Relaxed structures: R3m RbIO3(11-20) on I-42d CuInSe2(101)

4 cells of RbIO3(11-20) on 3 of CuInSe2(101), with [1-100] along [1-3-1]; the film is strained by +2.6% and −2.9% in the plane and −0.6% along its normal. The learned potential PET-MAD placed the film on the substrate, for up to three pairs of terminations. DFT then relaxed up to 6 Å on each side of the interface, with the rest of the substrate held and the rest of the film rigid, and the same atoms of each slab alone.

The interface (30 Cu, 24 I, 30 In, 72 O, 24 Rb and 60 Se atoms), relaxed in r2SCAN+rVV10:
240
Lattice="8.6791 6.4874 0 -8.6791 6.4874 0 0 0 57.6" pbc="T T F"
Se 1.609 2.059 6.615
Se -1.284 8.546 6.615
Se 4.502 8.546 6.615
Cu 0.001 0.68 7.389
Cu -2.892 7.167 7.389
Cu 2.894 7.167 7.389
Cu 0.295 3.376 7.983
Cu -2.598 9.863 7.983
Cu 3.188 9.863 7.983
Se -4.482 5.729 8.162
Se 1.304 5.729 8.162
Se 7.09 5.729 8.162
In -5.903 7.874 8.807
In -0.117 7.874 8.807
In 5.669 7.874 8.807
Se -1.355 3.284 9.621
Se -4.248 9.772 9.621
Se 1.538 9.772 9.621
In -2.915 5.309 10.211
In 2.871 5.309 10.211
In -0.022 11.796 10.211
Se -7.224 7.289 11.013
Se -1.438 7.289 11.013
Se 4.348 7.289 11.013
Cu 0 2.654 11.505
Cu -2.893 9.141 11.505
Cu 2.893 9.141 11.505
Se -4.514 4.598 12.152
Se 1.272 4.598 12.152
Se -1.621 11.085 12.152
Cu -5.786 6.542 12.799
Cu 0 6.542 12.799
Cu 5.786 6.542 12.799
Se -1.446 1.922 13.29
Se -4.34 8.409 13.29
Se 1.446 8.409 13.29
In -2.893 3.944 14.094
In 2.893 3.944 14.094
In 0 10.431 14.094
Se -7.058 5.888 14.742
Se -1.272 5.888 14.742
Se 4.514 5.888 14.742
In 0 1.345 15.389
In -2.893 7.833 15.389
In 2.893 7.833 15.389
Se -4.34 3.368 16.193
Se 1.446 3.368 16.193
Se -1.446 9.855 16.193
Cu -5.786 5.234 16.684
Cu 0 5.234 16.684
Cu 5.786 5.234 16.684
Se -4.514 7.178 17.331
Se 1.272 7.178 17.331
Se 7.058 7.178 17.331
Cu -2.893 2.635 17.978
Cu 2.893 2.635 17.978
Cu 0 9.123 17.978
Se -1.447 4.502 18.469
Se 4.34 4.502 18.469
Se 1.446 10.989 18.469
In 0 0.037 19.273
In -2.893 6.524 19.273
In 2.893 6.524 19.273
Se 1.621 1.981 19.92
Se -1.272 8.469 19.92
Se 4.514 8.469 19.92
In 0 3.926 20.568
In -2.893 10.413 20.568
In 2.893 10.413 20.568
Se -4.34 5.948 21.372
Se 1.447 5.948 21.372
Se 7.233 5.948 21.372
Cu -5.786 7.814 21.862
Cu 0 7.814 21.862
Cu 5.786 7.814 21.862
Se -1.621 3.271 22.51
Se 4.165 3.271 22.51
Se 1.272 9.759 22.51
Cu -2.893 5.216 23.157
Cu 2.893 5.216 23.157
Cu 0 11.703 23.157
Se -7.233 7.082 23.648
Se -1.446 7.082 23.648
Se 4.339 7.082 23.648
In 0 2.617 24.452
In -2.893 9.104 24.452
In 2.893 9.104 24.452
Se -4.165 4.561 25.099
Se 1.621 4.561 25.099
Se -1.272 11.049 25.099
In -5.786 6.506 25.747
In 0 6.506 25.747
In 5.786 6.506 25.747
Se -4.339 8.514 26.55
Se 1.43 8.531 26.547
Se -1.437 2.031 26.572
Cu -2.912 3.878 27.046
Cu 2.854 3.867 27.062
Cu -0.082 10.352 27.091
Se -7.47 5.848 27.624
Se -1.618 5.828 27.658
Se 4.186 5.803 27.658
Cu 2.861 7.705 28.292
Cu -0.031 1.297 28.41
Cu -2.994 7.685 28.364
Se 4.237 9.653 28.783
Se 1.52 3.086 28.899
Se -1.533 9.575 28.869
In 0.1 5.178 29.507
In -5.808 5.283 29.531
In 5.834 5.239 29.606
Se 1.743 7.039 30.299
Se -4.142 7.043 30.362
Se 7.426 7.134 30.395
In -2.772 2.678 30.678
In 0.278 9.074 30.672
In 3.082 2.591 31.034
Se 1.173 11.339 31.446
Se -1.415 4.681 31.526
Se 4.2 4.873 31.583
O 1.355 2.206 32.395
O 4.919 8.61 32.629
O 0.133 8.425 32.827
O -4.354 8.403 33.064
I 0.634 3.187 33.774
Rb 6.808 6.505 33.934
Rb 2.486 6.761 33.988
I -3.834 3.288 34.061
Rb -6.148 6.46 34.114
Rb -1.941 6.784 34.125
I 0.363 9.732 34.114
O -2.169 9.911 34.087
I -3.986 9.777 34.203
O 2.167 9.758 34.316
O -2.083 3.483 34.412
O 2.182 3.899 34.39
O 0.398 1.822 34.949
O 4.488 8.571 35.356
O 0.05 8.643 35.532
O -4.071 8.738 35.715
O -4.08 5.392 35.833
O 0.087 5.371 35.825
O 4.671 5.464 35.817
O 0.152 11.829 35.83
O 2.148 6.702 37.146
I -8.345 6.514 37.209
I 0.33 6.517 37.204
I -3.989 6.55 37.243
O -6.539 6.726 37.182
Rb -1.838 3.414 37.277
Rb 2.451 3.42 37.291
I 4.707 6.568 37.254
O -2.191 6.803 37.294
O 6.507 6.859 37.327
Rb 2.46 9.823 37.268
Rb -1.884 9.869 37.311
O -4.128 5.345 38.597
O 0.212 5.345 38.597
O 4.551 5.345 38.597
O 0.212 11.832 38.597
O 0.208 2.108 39.087
O -4.132 8.595 39.087
O 0.208 8.595 39.087
O 4.547 8.595 39.087
I -3.987 3.363 40.415
I 0.353 3.363 40.415
O -2.143 3.625 40.414
O 2.196 3.625 40.414
Rb -6.215 6.69 40.417
Rb -1.876 6.69 40.417
Rb 2.464 6.69 40.417
Rb 6.803 6.69 40.417
I -3.987 9.85 40.415
I 0.353 9.85 40.415
O -2.143 10.112 40.414
O 2.196 10.112 40.414
O 0.212 2.101 41.737
O -4.128 8.588 41.737
O 0.212 8.588 41.737
O 4.551 8.589 41.737
O -4.132 5.352 42.226
O 0.208 5.352 42.226
O 4.547 5.351 42.226
O 0.208 11.839 42.226
Rb -1.876 3.446 43.557
Rb 2.464 3.446 43.557
I -8.326 6.607 43.555
I -3.987 6.607 43.555
I 0.353 6.607 43.555
I 4.692 6.607 43.555
O -6.483 6.868 43.554
O -2.144 6.868 43.554
O 2.196 6.868 43.554
O 6.535 6.868 43.554
Rb -1.876 9.934 43.557
Rb 2.464 9.934 43.557
O -4.128 5.345 44.876
O 0.212 5.345 44.876
O 4.551 5.345 44.876
O 0.212 11.832 44.876
O 0.208 2.108 45.366
O -4.132 8.595 45.366
O 0.208 8.595 45.366
O 4.547 8.595 45.366
I -3.999 3.332 46.726
I 0.34 3.332 46.726
O -2.175 3.579 46.725
O 2.164 3.579 46.725
Rb -6.246 6.687 46.704
Rb -1.906 6.687 46.704
Rb 2.433 6.687 46.704
Rb 6.773 6.687 46.704
I -3.999 9.819 46.726
I 0.34 9.819 46.726
O -2.175 10.067 46.725
O 2.164 10.067 46.725
O 0.22 2.211 48.17
O -4.119 8.699 48.17
O 0.22 8.699 48.17
O 4.56 8.699 48.17
O -4.16 5.536 48.329
O 0.179 5.536 48.329
O 4.519 5.536 48.329
O 0.179 12.023 48.329
Rb -1.869 3.299 49.844
Rb 2.471 3.299 49.844
Rb -1.869 9.786 49.844
Rb 2.471 9.786 49.844
O -6.516 6.73 49.93
O -2.176 6.73 49.93
O 2.164 6.73 49.93
O 6.503 6.73 49.93
I -8.316 6.345 49.958
I -3.977 6.345 49.958
I 0.363 6.345 49.958
I 4.702 6.345 49.958
O -4.033 4.869 51.01
O 0.307 4.869 51.01
O 4.646 4.869 51.01
O 0.307 11.356 51.01

The strained slab of R3m RbIO3(11-20) alone (24 I, 72 O and 24 Rb atoms), relaxed in r2SCAN+rVV10:
120
Lattice="8.6791 6.4874 0 -8.6791 6.4874 0 0 0 32" pbc="T T F"
O 0.334 1.517 7.002
O -4.006 8.004 7.002
O 0.334 8.004 7.002
O 4.673 8.004 7.002
I -3.944 2.975 8.049
I 0.395 2.974 8.049
I -3.945 9.462 8.049
I 0.395 9.462 8.049
O -2.154 3.336 8.088
O 2.186 3.335 8.088
Rb -6.185 6.415 8.147
Rb -1.846 6.416 8.148
Rb 2.494 6.416 8.148
Rb 6.834 6.416 8.148
O -2.154 9.822 8.087
O 2.186 9.822 8.088
O 0.212 2.156 9.656
O -4.127 8.644 9.656
O 0.212 8.644 9.656
O 4.552 8.644 9.656
O -4.104 5.312 9.827
O 0.237 5.312 9.827
O 4.576 5.312 9.827
O 0.236 11.799 9.827
Rb -1.879 3.3 11.297
Rb 2.46 3.299 11.297
I -8.317 6.426 11.261
I -3.978 6.426 11.261
I 0.362 6.426 11.261
I 4.701 6.426 11.261
O -6.509 6.657 11.255
O -2.169 6.657 11.255
O 2.17 6.657 11.255
O 6.51 6.657 11.255
Rb -1.879 9.787 11.297
Rb 2.46 9.787 11.297
O -4.107 5.213 12.614
O 0.232 5.213 12.614
O 4.572 5.213 12.614
O 0.232 11.701 12.614
O 0.229 1.976 13.104
O -4.111 8.464 13.104
O 0.228 8.464 13.104
O 4.568 8.464 13.104
I -3.966 3.232 14.432
I 0.374 3.232 14.432
O -2.123 3.493 14.431
O 2.217 3.493 14.431
Rb -6.194 6.559 14.434
Rb -1.855 6.559 14.434
Rb 2.485 6.559 14.434
Rb 6.824 6.559 14.434
I -3.966 9.719 14.432
I 0.374 9.719 14.432
O -2.123 9.981 14.431
O 2.217 9.981 14.431
O 0.232 1.97 15.754
O -4.107 8.457 15.754
O 0.232 8.457 15.754
O 4.572 8.457 15.754
O -4.111 5.22 16.244
O 0.228 5.22 16.244
O 4.568 5.22 16.244
O 0.229 11.707 16.244
Rb -1.855 3.315 17.574
Rb 2.485 3.315 17.574
I -8.306 6.475 17.572
I -3.966 6.475 17.572
I 0.374 6.475 17.572
I 4.713 6.475 17.572
O -6.462 6.737 17.571
O -2.123 6.737 17.571
O 2.217 6.737 17.571
O 6.556 6.737 17.571
Rb -1.855 9.802 17.574
Rb 2.485 9.802 17.574
O -4.107 5.213 18.894
O 0.232 5.213 18.894
O 4.572 5.213 18.894
O 0.232 11.701 18.894
O 0.229 1.976 19.383
O -4.111 8.464 19.383
O 0.228 8.464 19.383
O 4.568 8.464 19.383
I -3.978 3.2 20.743
I 0.361 3.2 20.743
O -2.155 3.448 20.742
O 2.185 3.448 20.742
Rb -6.225 6.556 20.721
Rb -1.885 6.556 20.721
Rb 2.454 6.556 20.721
Rb 6.794 6.556 20.721
I -3.978 9.688 20.743
I 0.361 9.688 20.743
O -2.155 9.935 20.742
O 2.185 9.935 20.742
O 0.241 2.08 22.188
O -4.098 8.567 22.188
O 0.241 8.567 22.188
O 4.58 8.567 22.188
O -4.14 5.405 22.346
O 0.2 5.405 22.346
O 4.539 5.405 22.346
O 0.2 11.892 22.346
Rb -1.848 3.168 23.861
Rb 2.491 3.168 23.861
O -6.495 6.598 23.947
O -2.155 6.598 23.947
O 2.184 6.598 23.947
O 6.524 6.598 23.947
Rb -1.848 9.655 23.861
Rb 2.491 9.655 23.861
I -8.296 6.214 23.975
I -3.956 6.214 23.975
I 0.384 6.214 23.975
I 4.723 6.214 23.975
O -4.012 4.738 25.027
O 0.328 4.738 25.027
O 4.667 4.738 25.027
O 0.328 11.225 25.027

The interface (30 Cu, 24 I, 30 In, 72 O, 24 Rb and 60 Se atoms), relaxed in r2SCAN+rVV10:
240
Lattice="8.6791 6.4874 0 -8.6791 6.4874 0 0 0 57.6" pbc="T T F"
Se -4.401 5.8 6.617
Se 1.385 5.8 6.617
Se 7.171 5.8 6.617
Se -1.185 3.359 7.785
Se -4.078 9.846 7.785
Se 1.708 9.846 7.785
In -5.349 7.661 7.993
In 0.437 7.661 7.993
In 6.223 7.661 7.993
In -2.87 5.156 8.559
In 2.916 5.156 8.559
In 0.023 11.643 8.559
Se -7.359 7.267 9.52
Se -1.573 7.267 9.52
Se 4.214 7.267 9.52
Cu -0.144 2.715 9.842
Cu -3.037 9.202 9.842
Cu 2.749 9.202 9.842
Se -4.494 4.567 10.555
Se 1.292 4.567 10.555
Se -1.601 11.055 10.555
Cu -5.768 6.517 11.184
Cu 0.018 6.517 11.184
Cu 5.804 6.517 11.184
Se -1.458 1.921 11.711
Se -4.351 8.408 11.711
Se 1.434 8.408 11.711
In -2.893 3.944 12.506
In 2.893 3.944 12.506
In 0 10.431 12.506
Se -7.058 5.888 13.153
Se -1.272 5.888 13.153
Se 4.514 5.888 13.153
In 0 1.345 13.801
In -2.893 7.833 13.801
In 2.893 7.833 13.801
Se -4.34 3.368 14.604
Se 1.446 3.368 14.604
Se -1.446 9.855 14.604
Cu -5.786 5.234 15.095
Cu 0 5.234 15.095
Cu 5.786 5.234 15.095
Se -4.514 7.178 15.743
Se 1.272 7.178 15.743
Se 7.058 7.178 15.743
Cu -2.893 2.635 16.39
Cu 2.893 2.635 16.39
Cu 0 9.123 16.39
Se -1.447 4.502 16.881
Se 4.34 4.502 16.881
Se 1.446 10.989 16.881
In 0 0.037 17.685
In -2.893 6.524 17.685
In 2.893 6.524 17.685
Se 1.621 1.981 18.332
Se -1.272 8.469 18.332
Se 4.514 8.469 18.332
In 0 3.926 18.979
In -2.893 10.413 18.979
In 2.893 10.413 18.979
Se -4.34 5.948 19.783
Se 1.447 5.948 19.783
Se 7.233 5.948 19.783
Cu -5.786 7.814 20.274
Cu 0 7.814 20.274
Cu 5.786 7.814 20.274
Se -1.621 3.271 20.922
Se 4.165 3.271 20.922
Se 1.272 9.759 20.922
Cu -2.893 5.216 21.569
Cu 2.893 5.216 21.569
Cu 0 11.703 21.569
Se -7.233 7.082 22.06
Se -1.446 7.082 22.06
Se 4.339 7.082 22.06
In 0 2.617 22.864
In -2.893 9.104 22.864
In 2.893 9.104 22.864
Se -4.165 4.561 23.511
Se 1.621 4.561 23.511
Se -1.272 11.049 23.511
In -5.786 6.506 24.158
In 0 6.506 24.158
In 5.786 6.506 24.158
Se -1.446 2.041 24.962
Se -4.339 8.528 24.962
Se 1.447 8.528 24.962
Cu -2.893 3.907 25.453
Cu 2.893 3.907 25.453
Cu 0 10.395 25.453
Se -7.407 5.852 26.1
Se -1.621 5.852 26.1
Se 4.165 5.851 26.1
Cu -2.89 7.793 26.741
Cu -0.067 1.263 26.809
Cu 2.831 7.75 26.794
Se 1.364 3.191 27.171
Se -1.402 9.621 27.231
Se 4.311 9.621 27.192
In -5.759 5.17 28.003
In 0.003 5.234 28.045
In 5.876 5.205 27.972
Se -4.269 7.222 28.637
Se 1.701 7.074 28.823
Se 7.408 7.155 28.83
In -2.998 2.573 29.347
In 2.723 2.619 29.297
In 0.069 9.07 29.329
Se 4.378 4.543 29.991
Se -1.691 4.776 29.979
Se 1.341 11.263 30.035
Cu -2.579 7.018 30.213
Cu 3.228 6.513 30.642
Cu 0.095 0.226 30.802
Cu 3.128 10.445 31.199
Cu 0.033 3.992 31.326
Se 1.376 2.144 31.419
Se 4.286 8.464 31.424
Cu -2.875 9.881 31.401
Se -1.169 8.353 31.479
O -0.576 12.286 32.68
O -4.94 5.332 32.765
O 3.12 5.619 32.762
O -0.326 5.301 32.941
O 5.4 4.078 33.357
I 3.601 4.214 33.798
I -0.614 10.829 33.784
Rb 1.383 7.445 33.951
O 1.159 10.451 33.951
I -4.858 4.053 34.066
Rb -2.801 6.989 34.103
Rb 5.83 7.181 34.106
O -3.064 3.837 34.225
I -0.455 4.005 34.217
Rb -7.04 7.076 34.262
O 1.301 3.694 34.575
O 3.8 5.099 35.371
O -0.862 11.723 35.355
O -5.113 5.15 35.502
O -0.804 5.104 35.619
O -0.801 1.916 35.815
O -4.908 8.398 35.807
O -0.823 8.441 35.799
O 3.58 8.429 35.802
I -0.631 0.791 37.232
O -7.503 7.05 37.206
O 5.513 7.043 37.224
O 1.196 7.124 37.16
I -4.912 7.277 37.236
I -0.62 7.305 37.206
I 3.708 7.291 37.216
Rb -2.839 10.443 37.19
Rb 1.454 10.44 37.195
Rb -2.856 3.931 37.292
Rb 1.563 3.979 37.341
O -3.122 6.964 37.334
O -0.748 2.003 38.582
O -5.088 8.491 38.582
O -0.748 8.491 38.582
O 3.591 8.491 38.582
O -5.092 5.24 39.072
O -0.752 5.24 39.072
O 3.587 5.24 39.072
O -0.752 11.728 39.072
O -3.104 3.723 40.399
O 1.236 3.723 40.399
I -4.947 3.985 40.4
I -0.607 3.985 40.4
I 3.732 3.985 40.4
Rb -7.175 7.145 40.402
Rb -2.836 7.145 40.402
Rb 1.504 7.145 40.402
Rb 5.843 7.145 40.402
O -3.104 10.211 40.399
O 1.236 10.211 40.399
I -0.607 10.472 40.4
O -5.088 5.247 41.722
O -0.748 5.247 41.722
O 3.591 5.247 41.722
O -0.749 11.734 41.722
O -0.752 1.996 42.211
O -5.092 8.484 42.211
O -0.752 8.484 42.211
O 3.587 8.484 42.211
I -0.607 0.741 43.54
Rb -2.836 3.902 43.541
Rb 1.504 3.902 43.541
O -7.443 6.967 43.539
O -3.104 6.967 43.539
O 1.236 6.967 43.539
O 5.575 6.967 43.539
I -4.947 7.229 43.54
I -0.607 7.229 43.54
I 3.732 7.229 43.54
Rb -2.836 10.389 43.541
Rb 1.504 10.389 43.541
O -0.748 2.003 44.861
O -5.088 8.491 44.861
O -0.748 8.491 44.861
O 3.591 8.491 44.861
O -5.092 5.24 45.351
O -0.752 5.24 45.351
O 3.587 5.24 45.351
O -0.752 11.728 45.351
O -3.136 3.769 46.71
O 1.204 3.769 46.71
I -4.959 4.016 46.711
I -0.62 4.016 46.711
I 3.72 4.016 46.711
Rb -7.206 7.148 46.689
Rb -2.866 7.148 46.689
Rb 1.473 7.148 46.689
Rb 5.813 7.148 46.689
O -3.136 10.256 46.71
O 1.204 10.256 46.71
I -0.62 10.504 46.711
O -5.079 5.137 48.155
O -0.74 5.137 48.155
O 3.6 5.137 48.155
O -0.74 11.624 48.155
O -0.781 1.812 48.313
O -5.121 8.299 48.313
O -0.781 8.299 48.313
O 3.558 8.299 48.313
Rb -2.829 4.049 49.829
Rb 1.51 4.049 49.829
Rb -2.829 10.536 49.829
Rb 1.51 10.536 49.829
I -0.597 1.003 49.943
O -7.476 7.106 49.915
O -3.136 7.106 49.915
O 1.203 7.106 49.915
O 5.543 7.106 49.915
I -4.937 7.49 49.943
I -0.597 7.49 49.943
I 3.742 7.49 49.943
O -0.653 2.479 50.995
O -4.993 8.966 50.995
O -0.653 8.966 50.995
O 3.686 8.966 50.995
